Relaxed structures: Pm-3m PdCu3(110) on R-3c LaAlO3(11-20)

2 cells of PdCu3(110) on 1 of LaAlO3(11-20), with [1-10] along [1-10-1]; the film is strained by +3.2% and +2.9% in the plane and −1.6% along its normal. The learned potential PET-MAD placed the film on the substrate, for up to three pairs of terminations. DFT then relaxed up to 6 Å on each side of the interface, with the rest of the substrate held and the rest of the film rigid, and the same atoms of each slab alone.

The interface (14 Al, 30 Cu, 14 La, 42 O and 10 Pd atoms), relaxed in r2SCAN+rVV10:
110
Lattice="5.3394 0 0 -0.0204 7.5582 0 0 0 44.8" pbc="T T F"
O 1.657 0.021 6.909
O 1.631 3.772 6.954
O 5.159 5.679 7.756
La 2.603 1.896 7.897
O 5.227 1.883 7.923
La 2.596 5.682 7.878
Al 0.139 3.81 8.023
Al 0.149 7.535 8.001
O 3.912 3.824 9.106
O 3.961 7.517 9.184
O 1.243 7.45 9.426
O 1.189 3.871 9.495
O 2.647 1.891 10.497
Al 2.665 0.006 10.621
La 5.32 1.877 10.624
Al 2.667 3.773 10.62
La 5.282 5.689 10.649
O 2.71 5.666 10.74
O 4.091 3.672 11.864
O 1.333 0.093 11.975
O 3.996 0.099 11.969
O 1.436 3.693 12.084
O -0.015 5.669 13.148
Al 0 0 13.299
La 2.665 1.89 13.299
Al -0.01 3.779 13.299
La 2.654 5.669 13.299
O -0.005 1.89 13.449
O 3.919 3.885 14.561
O 1.39 7.452 14.561
O 1.249 3.885 14.711
O 4.06 7.452 14.711
O 2.665 1.89 15.823
Al 2.67 0 15.973
La -0.005 1.89 15.973
Al 2.659 3.779 15.973
La -0.015 5.669 15.973
O 2.654 5.669 16.124
O 1.26 0.106 17.236
O 4.07 3.673 17.236
O 3.929 0.106 17.386
O 1.4 3.673 17.386
O -0.015 5.669 18.498
Al 0 0 18.648
La 2.665 1.89 18.648
Al -0.01 3.779 18.648
La 2.654 5.669 18.648
O -0.005 1.89 18.799
O 1.426 7.466 19.871
O 1.322 3.881 19.98
O 3.987 3.88 19.995
O 4.084 7.454 20.1
O 2.71 1.887 21.212
La 5.303 1.903 21.314
Al 2.64 3.785 21.336
La -0.012 5.657 21.32
Al 2.644 7.552 21.337
O 2.647 5.67 21.473
O 1.181 0.09 22.465
O 1.238 3.679 22.538
O 3.917 3.728 22.798
O 3.866 0.055 22.865
Al 0.088 0.021 23.915
Al 0.09 3.76 23.931
O 5.238 5.668 23.918
La 2.669 1.899 24.119
O 5.21 1.891 24.089
La 2.681 5.667 24.076
O 1.554 3.812 25.022
O 1.547 7.535 24.983
Pd 4.225 3.782 26.717
Pd 4.214 7.556 26.723
Cu 1.535 7.553 26.848
Cu 1.545 3.786 26.873
Cu 0.201 1.889 28.008
Cu 2.921 1.89 27.982
Cu 0.189 5.669 28.009
Cu 2.917 5.67 27.988
Pd 1.572 0 29.274
Cu 4.237 0.001 29.262
Pd 1.562 3.779 29.286
Cu 4.228 3.778 29.26
Cu 0.233 1.888 30.529
Cu 2.902 1.888 30.522
Cu 0.223 5.67 30.529
Cu 2.891 5.67 30.524
Cu 1.571 0 31.78
Pd 4.241 0 31.78
Cu 1.561 3.779 31.78
Pd 4.23 3.779 31.78
Cu 0.231 1.89 33.055
Cu 2.901 1.89 33.055
Cu 0.221 5.669 33.055
Cu 2.891 5.669 33.055
Pd 1.575 -0.001 34.309
Pd 1.565 3.779 34.309
Cu 4.234 3.778 34.326
Cu 4.223 7.557 34.326
Cu 0.226 1.889 35.53
Cu 2.914 1.89 35.531
Cu 0.216 5.668 35.53
Cu 2.904 5.669 35.531
Cu 1.577 -0.001 36.892
Pd 4.245 0 36.902
Cu 1.566 3.779 36.892
Pd 4.235 3.779 36.902
Cu 0.305 1.889 37.924
Cu 2.836 1.887 37.926
Cu 0.295 5.668 37.924
Cu 2.825 5.666 37.926

The strained slab of Pm-3m PdCu3(110) alone (30 Cu and 10 Pd atoms), relaxed in r2SCAN+rVV10:
40
Lattice="5.3394 0 0 -0.0204 7.5582 0 0 0 25.6" pbc="T T F"
Pd 4.246 0 7.227
Pd 4.235 3.779 7.227
Cu 1.574 -0.001 7.265
Cu 1.564 3.779 7.265
Cu 0.236 1.889 8.412
Cu 2.905 1.889 8.411
Cu 0.226 5.668 8.412
Cu 2.895 5.668 8.411
Pd 1.578 0 9.723
Cu 4.247 -0.001 9.71
Pd 1.568 3.779 9.723
Cu 4.237 3.779 9.71
Cu 0.234 1.89 10.975
Cu 2.905 1.89 10.976
Cu 0.224 5.669 10.975
Cu 2.894 5.669 10.976
Cu 1.573 0 12.226
Pd 4.243 0 12.226
Cu 1.563 3.779 12.226
Pd 4.233 3.779 12.226
Cu 0.233 1.89 13.502
Cu 2.903 1.89 13.502
Cu 0.223 5.669 13.502
Cu 2.893 5.669 13.502
Pd 1.577 -0.001 14.756
Cu 4.246 -0.001 14.773
Pd 1.567 3.779 14.756
Cu 4.236 3.778 14.773
Cu 0.228 1.89 15.976
Cu 2.916 1.89 15.977
Cu 0.218 5.669 15.976
Cu 2.906 5.669 15.977
Cu 1.579 0 17.339
Pd 4.248 0 17.349
Cu 1.569 3.779 17.339
Pd 4.237 3.779 17.349
Cu 0.307 1.889 18.371
Cu 2.838 1.887 18.373
Cu 0.297 5.668 18.371
Cu 2.828 5.666 18.373

The interface (14 Al, 30 Cu, 14 La, 42 O and 10 Pd atoms), relaxed in r2SCAN+rVV10:
110
Lattice="5.3394 0 0 -0.0204 7.5582 0 0 0 44.8" pbc="T T F"
O 3.661 0.018 6.966
O 1.663 3.761 6.962
La 2.662 1.891 7.93
O -0.013 5.671 7.869
La 2.653 5.672 7.889
O -0.005 1.888 7.994
Al 0.2 3.797 8.055
Al 5.107 7.542 8.057
O 3.891 3.825 9.066
O 1.415 7.513 9.075
O 1.177 3.83 9.565
O 4.129 7.504 9.566
O 2.667 1.89 10.549
Al 2.667 0.007 10.653
La -0.005 1.89 10.656
Al 2.662 3.771 10.652
La -0.015 5.671 10.676
O 2.654 5.668 10.744
O 1.22 0.08 11.869
O 4.11 3.7 11.867
O 3.873 0.086 12.134
O 1.455 3.691 12.135
O -0.015 5.669 13.18
Al 0 0 13.33
La 2.665 1.89 13.33
Al -0.01 3.779 13.33
La 2.654 5.669 13.33
O -0.005 1.89 13.481
O 3.919 3.885 14.592
O 1.39 7.452 14.592
O 1.249 3.885 14.743
O 4.06 7.452 14.743
O 2.665 1.89 15.854
Al 2.67 0 16.005
La -0.005 1.89 16.005
Al 2.659 3.779 16.005
La -0.015 5.669 16.005
O 2.654 5.669 16.155
O 1.26 0.106 17.267
O 4.07 3.673 17.267
O 3.929 0.106 17.418
O 1.4 3.673 17.418
O -0.015 5.669 18.529
Al 0 0 18.68
La 2.665 1.89 18.68
Al -0.01 3.779 18.68
La 2.654 5.669 18.68
O -0.005 1.89 18.83
O 3.869 3.864 19.888
O 1.439 7.473 19.888
O 1.211 3.856 20.15
O 4.097 7.482 20.15
La -0.005 1.889 21.346
O 2.664 1.889 21.283
Al 2.671 3.789 21.364
La -0.015 5.669 21.356
Al 2.638 7.548 21.364
O 2.655 5.669 21.467
O 1.181 0.044 22.485
O 4.148 3.734 22.485
O 3.852 0.039 22.934
O 1.477 3.741 22.933
O 5.323 5.669 23.929
Al 0.11 0.012 23.957
O -0.004 1.89 24.022
Al 5.219 3.767 23.957
La 2.664 1.89 24.112
La 2.654 5.669 24.08
O 3.725 3.796 25.071
O 1.583 7.541 25.071
Pd 0.103 3.78 26.665
Pd 5.209 7.557 26.666
Cu 2.746 3.784 26.775
Cu 2.566 7.552 26.775
Cu 1.322 1.91 27.944
Cu 4.008 1.868 27.944
Cu 1.309 5.647 27.948
Cu 4.001 5.689 27.949
Cu 0.004 0.001 29.203
Pd 2.684 0 29.218
Pd 2.645 3.779 29.218
Cu 5.324 3.777 29.203
Cu 1.33 1.879 30.476
Cu 3.998 1.899 30.476
Cu 1.32 5.678 30.477
Cu 3.988 5.658 30.477
Cu 2.669 0 31.723
Pd 5.339 0 31.723
Cu 2.659 3.779 31.723
Pd 5.329 3.779 31.723
Cu 1.329 1.889 32.999
Cu 3.999 1.889 32.999
Cu 1.319 5.668 32.999
Cu 3.989 5.668 32.999
Cu -0.008 3.778 34.269
Pd 2.663 3.778 34.253
Cu -0.018 7.557 34.269
Pd 2.653 7.557 34.253
Cu 1.324 1.889 35.473
Cu 4.012 1.89 35.474
Cu 1.314 5.668 35.473
Cu 4.002 5.669 35.474
Pd 0.004 0 36.845
Pd -0.006 3.779 36.845
Cu 2.665 3.778 36.836
Cu 2.655 7.557 36.836
Cu 1.403 1.889 37.867
Cu 3.934 1.887 37.87
Cu 1.393 5.668 37.867
Cu 3.924 5.666 37.87

The interface (14 Al, 30 Cu, 14 La, 42 O and 10 Pd atoms), relaxed in r2SCAN+rVV10:
110
Lattice="5.3394 0 0 -0.0204 7.5582 0 0 0 44.8" pbc="T T F"
O 3.661 0.018 6.984
O 1.663 3.761 6.98
La 2.662 1.891 7.948
O -0.013 5.671 7.887
La 2.653 5.672 7.906
O -0.005 1.888 8.011
Al 0.2 3.797 8.073
Al 5.107 7.542 8.074
O 3.891 3.825 9.083
O 1.415 7.513 9.092
O 1.177 3.83 9.583
O 4.129 7.504 9.583
O 2.667 1.89 10.567
Al 2.667 0.007 10.671
La -0.005 1.89 10.674
Al 2.662 3.771 10.67
La -0.015 5.671 10.694
O 2.654 5.668 10.762
O 1.22 0.08 11.887
O 4.11 3.7 11.885
O 3.873 0.086 12.152
O 1.455 3.691 12.153
O -0.015 5.669 13.197
Al 0 0 13.348
La 2.665 1.89 13.348
Al -0.01 3.779 13.348
La 2.654 5.669 13.348
O -0.005 1.89 13.498
O 3.919 3.885 14.61
O 1.39 7.452 14.61
O 1.249 3.885 14.761
O 4.06 7.452 14.761
O 2.665 1.89 15.872
Al 2.67 0 16.023
La -0.005 1.89 16.023
Al 2.659 3.779 16.023
La -0.015 5.669 16.023
O 2.654 5.669 16.173
O 1.26 0.106 17.285
O 4.07 3.673 17.285
O 3.929 0.106 17.435
O 1.4 3.673 17.435
O -0.015 5.669 18.547
Al 0 0 18.698
La 2.665 1.89 18.698
Al -0.01 3.779 18.698
La 2.654 5.669 18.698
O -0.005 1.89 18.848
O 3.87 3.866 19.907
O 1.442 7.471 19.901
O 1.21 3.856 20.173
O 4.101 7.482 20.176
O 2.664 1.889 21.294
La 5.332 1.893 21.359
Al 2.671 3.788 21.388
La 5.322 5.666 21.366
Al 2.634 7.548 21.387
O 2.652 5.668 21.491
O 1.171 0.047 22.488
O 4.144 3.733 22.505
O 3.819 0.04 22.977
O 1.497 3.739 22.972
Al 0.095 0.013 23.932
O 5.316 5.672 23.916
O 5.326 1.887 24.012
Al 5.229 3.766 23.953
La 2.654 5.662 24.14
La 2.664 1.896 24.183
O 1.467 7.538 25.127
O 3.835 3.8 25.156
Cu 0.047 3.784 26.638
Cu 0.024 7.556 26.645
Cu 2.563 3.783 26.732
Cu 2.632 7.553 26.744
Cu 1.334 1.938 27.796
Pd 4.02 1.859 27.808
Cu 1.323 5.62 27.801
Pd 4.01 5.699 27.814
Cu 0.052 0 29.097
Cu 2.694 0 29.134
Cu 0.005 3.777 29.102
Cu 2.716 3.778 29.135
Pd 1.36 1.89 30.35
Cu 4.032 1.897 30.347
Cu 4.022 5.66 30.349
Pd 1.35 5.667 30.35
Cu 0.027 -0.001 31.604
Cu 2.697 -0.001 31.604
Cu 0.017 3.778 31.604
Cu 2.687 3.778 31.604
Cu 1.357 1.889 32.879
Pd 4.027 1.889 32.879
Cu 1.347 5.668 32.879
Pd 4.016 5.668 32.879
Cu 2.697 0 34.128
Cu 0.019 3.777 34.126
Cu 2.687 3.78 34.128
Cu 0.009 7.556 34.126
Pd 1.355 1.889 35.384
Cu 4.024 1.886 35.393
Pd 1.345 5.668 35.384
Cu 4.014 5.665 35.393
Cu 0.03 -0.001 36.686
Cu 0.019 3.779 36.686
Cu 2.687 3.777 36.686
Cu 2.677 7.556 36.686
Cu 1.36 1.887 37.839
Cu 1.35 5.666 37.839
Pd 4.03 1.889 37.872
Pd 4.02 5.668 37.872

The strained slab of Pm-3m PdCu3(110) alone (30 Cu and 10 Pd atoms), relaxed in r2SCAN+rVV10:
40
Lattice="5.3394 0 0 -0.0204 7.5582 0 0 0 25.6" pbc="T T F"
Cu 2.609 0 7.23
Cu 0.068 3.779 7.234
Cu 2.589 3.774 7.234
Cu 0.055 7.557 7.233
Cu 1.337 1.886 8.269
Pd 4.008 1.89 8.254
Cu 1.326 5.67 8.269
Pd 3.995 5.666 8.253
Cu 2.681 3.777 9.626
Cu 5.325 3.778 9.625
Cu 2.669 7.557 9.623
Cu 5.312 7.557 9.626
Pd 1.339 1.888 10.845
Cu 4.006 1.887 10.83
Pd 1.328 5.666 10.846
Cu 3.997 5.668 10.829
Cu -0.006 3.776 12.101
Cu 2.663 3.776 12.101
Cu -0.016 7.556 12.101
Cu 2.653 7.556 12.101
Cu 1.334 1.887 13.377
Pd 4.004 1.887 13.377
Cu 1.324 5.666 13.377
Pd 3.993 5.666 13.377
Cu -0.004 3.775 14.623
Cu 2.664 3.777 14.626
Cu -0.014 7.554 14.623
Cu 2.654 7.557 14.626
Pd 1.333 1.887 15.881
Cu 4.001 1.884 15.89
Pd 1.322 5.666 15.881
Cu 3.991 5.663 15.89
Cu -0.004 3.777 17.184
Cu 2.664 3.775 17.183
Cu -0.014 7.556 17.184
Cu 2.654 7.554 17.183
Cu 1.337 1.885 18.336
Cu 1.327 5.664 18.336
Pd 4.007 1.887 18.37
Pd 3.997 5.666 18.37
